Relaxed point defects in Cd3Zn4Al4Se12 (P1)

Each is one defect in a periodic cell, named by the atoms that it adds and removes. Nearby atoms may have rearranged, and its site needn't be the most stable one. Unless it was free, the lattice is the bulk crystal's, which may come from another functional.

One Cd vacancy (Al12Cd8Se36Zn12), relaxed in r2SCAN:
68
Lattice="-6.0339 -8.589 -0.0202 5.4023 -5.0938 -7.7371 2.8229 -21.0148 7.4183" pbc="T T T"
Se 1.134 -10.4 -6.583
Se 0.34 -17.472 -6.221
Al 5.44 -10.932 -5.383
Se 3.019 -6.894 -5.419
Se 1.853 -13.743 -5.111
Zn 2.151 -9.094 -4.716
Se 1.201 -20.84 -4.379
Se -1.469 -12.163 -4.368
Cd 1.188 -16.012 -4.121
Se 3.881 -10.444 -3.678
Al 0.308 -22.945 -3.616
Al -2.384 -14.218 -3.522
Zn 2.751 -12.592 -3.23
Se 3.081 -17.582 -3.111
Se 0.381 -8.942 -2.988
Se 1.922 -24.336 -2.437
Se -0.817 -15.648 -2.361
Zn 2.038 -19.656 -2.335
Zn -0.682 -11.054 -2.25
Se 4.603 -13.96 -1.991
Se 1.884 -5.268 -1.889
Cd 6.32 -24.705 -1.467
Se 3.929 -20.884 -1.376
Se 1.226 -12.233 -1.323
Cd 4.383 -16.688 -1.006
Se 2.919 -27.83 -0.874
Cd 1.652 -8.05 -0.87
Al 2.925 -22.926 -0.787
Se 0.192 -19.141 -0.808
Al 0.242 -14.274 -0.718
Se -2.491 -10.471 -0.713
Al -2.535 -5.603 -0.497
Al 2.311 -29.976 -0.072
Al -0.516 -21.298 -0.142
Al -3.231 -12.599 -0.022
Se 1.921 -15.763 0.325
Se 4.537 -24.421 0.393
Se -0.806 -7.051 0.436
Cd 0.119 -25.448 0.93
Se 1.229 -22.622 0.897
Se -1.467 -13.931 0.978
Zn 1.145 -18.036 1.141
Cd -2.613 -16.63 1.067
Zn 3.865 -26.871 1.154
Se 0.374 -29.749 1.34
Zn -1.679 -9.322 1.32
Se -2.399 -21.088 1.355
Se 3.069 -19.171 2.12
Al 2.762 -14.567 2.244
Se 0.315 -10.46 2.203
Al 5.596 -23.226 2.285
Se 2.052 -26.19 2.596
Se -0.662 -17.501 2.675
Zn 2.271 -21.369 2.801
Zn -0.551 -12.629 2.917
Se -1.455 -24.433 3.253
Cd -1.595 -19.81 3.507
Cd 1.23 -28.494 3.565
Se 3.937 -22.728 3.893
Se 1.205 -13.997 3.934
Al -2.269 -26.567 4.016
Zn 2.891 -24.863 4.487
Se 0.397 -21.301 4.46
Zn 0.051 -16.05 4.483
Se -0.778 -27.981 5.236
Zn -0.635 -23.365 5.399
Se 2.027 -17.37 5.639
Se 1.254 -24.555 6.28
